Relaxed structures: Si/Ge0.9375Sn0.0625 on Si0.835Ge0.165(110)

Each layer is strained to the substrate's lattice, and an alloy is one quasirandom cell.

Bulk Si, strained in its (110) plane (Si), relaxed in r2SCAN+rVV10:
{"group": "Imma", "cell": {"a": 3.829, "b": 3.866, "c": 5.468}, "sites": [["Si", "4e", 0, 0.25, 0.1244]]}

Bulk Ge0.9375Sn0.0625, strained in its (110) plane (30 Ge and 2 Sn atoms), relaxed in r2SCAN+rVV10:
32
Lattice="7.7329 0 0 0 10.936 0 0 0 8.2732" pbc="T T T"
Ge 0.006 0.029 1.036
Ge 3.861 0.054 1.05
Ge 5.779 4.052 1.049
Ge 3.844 5.472 1.032
Ge 1.949 9.563 1.045
Ge 1.95 4.036 1.05
Ge 0.016 5.394 1.127
Ge 5.785 9.574 1.056
Ge 5.797 8.152 3.006
Ge 0.014 1.363 3.091
Ge 3.854 1.353 3.093
Ge 5.782 2.738 3.101
Ge 1.952 2.758 3.093
Ge 0.021 6.79 3.079
Ge 3.849 6.781 3.084
Ge 1.941 8.233 3.1
Ge 7.729 5.427 5.07
Ge 0.081 0.102 5.171
Ge 3.796 0.127 5.164
Ge 1.949 4.058 5.153
Ge 5.782 4.051 5.153
Ge 3.868 5.5 5.171
Sn 5.791 9.534 5.161
Ge 1.954 9.577 5.153
Ge 1.931 2.785 7.249
Ge 5.803 2.764 7.238
Ge 2.009 8.316 7.232
Ge 0.015 1.361 7.252
Ge 3.854 1.37 7.254
Sn 0.017 6.766 7.251
Ge 3.838 6.793 7.256
Ge 5.711 8.23 7.349

A superlattice of the two layers (60 Ge, 64 Si and 4 Sn atoms), relaxed in r2SCAN:
128
Lattice="7.7329 0 0 0 10.936 0 0 0 31.8615" pbc="T T T"
Si 3.862 0.025 0.991
Si 1.948 4.084 1.026
Si 5.78 4.088 0.984
Si 3.854 5.445 0.985
Si 1.948 9.611 0.974
Si 5.782 9.616 1.026
Si 0.001 10.929 0.958
Si 0.005 5.363 1.108
Si 3.868 1.362 2.916
Si 7.728 1.363 2.877
Si 1.94 2.698 2.911
Si 5.789 2.712 2.89
Si 3.867 6.844 2.878
Si 7.729 6.844 2.917
Si 1.933 8.196 2.867
Si 5.797 8.202 2.903
Si 1.93 4.104 4.802
Si 5.801 4.105 4.795
Si -0.001 5.468 4.823
Si 3.865 5.462 4.792
Si 1.929 9.56 4.793
Si 5.802 9.56 4.819
Si 3.867 10.91 4.812
Si 7.73 10.923 4.794
Si 0 1.365 6.709
Si 3.865 1.363 6.715
Si 1.933 2.725 6.713
Si 5.798 2.725 6.709
Si 0 6.83 6.735
Si 3.865 6.83 6.713
Si 1.931 8.19 6.714
Si 5.8 8.187 6.726
Si 1.934 4.095 8.629
Si 5.798 4.095 8.629
Si 0.001 5.452 8.637
Si 3.865 5.456 8.628
Si 1.933 9.567 8.628
Si 5.799 9.567 8.629
Si -0.001 10.927 8.627
Si 3.866 10.928 8.631
Si 0 1.365 10.544
Si 3.866 1.365 10.544
Si 1.934 2.723 10.542
Si 5.799 2.723 10.545
Si 0.001 6.83 10.543
Si 3.866 6.83 10.543
Si 1.933 8.191 10.544
Si 5.8 8.188 10.536
Si 0.001 5.45 12.448
Si 5.8 9.571 12.436
Si 1.934 4.098 12.453
Si 5.799 4.099 12.46
Si 3.866 5.454 12.458
Si 1.934 9.572 12.457
Si 3.868 10.921 12.452
Si 7.731 10.922 12.456
Si 1.934 2.696 14.341
Si -0.001 6.851 14.331
Si 5.801 8.186 14.326
Si 3.871 1.369 14.354
Si 7.73 1.369 14.362
Si 5.8 2.711 14.364
Si 3.868 6.851 14.353
Si 1.933 8.183 14.357
Ge 3.865 0.016 16.327
Ge 1.932 4.063 16.293
Ge 5.803 4.071 16.336
Ge 0.011 5.494 16.286
Ge 3.857 5.49 16.321
Ge 1.931 9.524 16.342
Ge 5.804 9.528 16.296
Ge 0.003 0.031 16.352
Ge 0.025 6.782 18.335
Ge 5.799 8.148 18.283
Ge 0.018 1.372 18.398
Ge 3.851 1.364 18.352
Ge 1.945 2.792 18.358
Ge 5.791 2.757 18.391
Ge 3.847 6.776 18.388
Ge 1.939 8.236 18.415
Ge 7.73 5.422 20.337
Ge 3.798 0.154 20.443
Ge 1.953 4.057 20.445
Sn 5.787 9.544 20.437
Ge 0.08 0.113 20.475
Ge 5.781 4.05 20.454
Ge 3.869 5.503 20.476
Ge 1.959 9.592 20.455
Ge 3.855 1.377 22.549
Ge 1.931 2.791 22.549
Ge 5.805 2.772 22.545
Sn 0.018 6.771 22.524
Ge 2.01 8.326 22.531
Ge 0.014 1.366 22.558
Ge 3.839 6.802 22.557
Ge 5.714 8.242 22.635
Ge 0.006 0.036 24.615
Ge 3.862 0.06 24.621
Ge 1.95 4.043 24.628
Ge 5.782 4.065 24.626
Ge 3.843 5.483 24.61
Ge 1.948 9.568 24.621
Ge 5.786 9.578 24.629
Ge 0.02 5.41 24.691
Ge 5.797 8.166 26.593
Ge 0.012 1.369 26.672
Ge 3.857 1.356 26.672
Ge 1.953 2.765 26.677
Ge 5.782 2.75 26.678
Ge 0.021 6.798 26.656
Ge 3.85 6.789 26.665
Ge 1.941 8.243 26.679
Ge 1.949 4.063 28.744
Ge 5.782 4.057 28.734
Ge 7.729 5.441 28.657
Ge 1.955 9.582 28.734
Ge 0.079 0.112 28.755
Ge 3.799 0.137 28.753
Ge 3.868 5.511 28.754
Sn 5.791 9.53 28.768
Ge 0.018 1.361 30.843
Ge 5.803 2.781 30.828
Ge 2.012 8.333 30.824
Ge 3.849 1.371 30.854
Ge 1.93 2.817 30.861
Sn 0.022 6.758 30.863
Ge 3.834 6.779 30.856
Ge 5.71 8.236 30.975
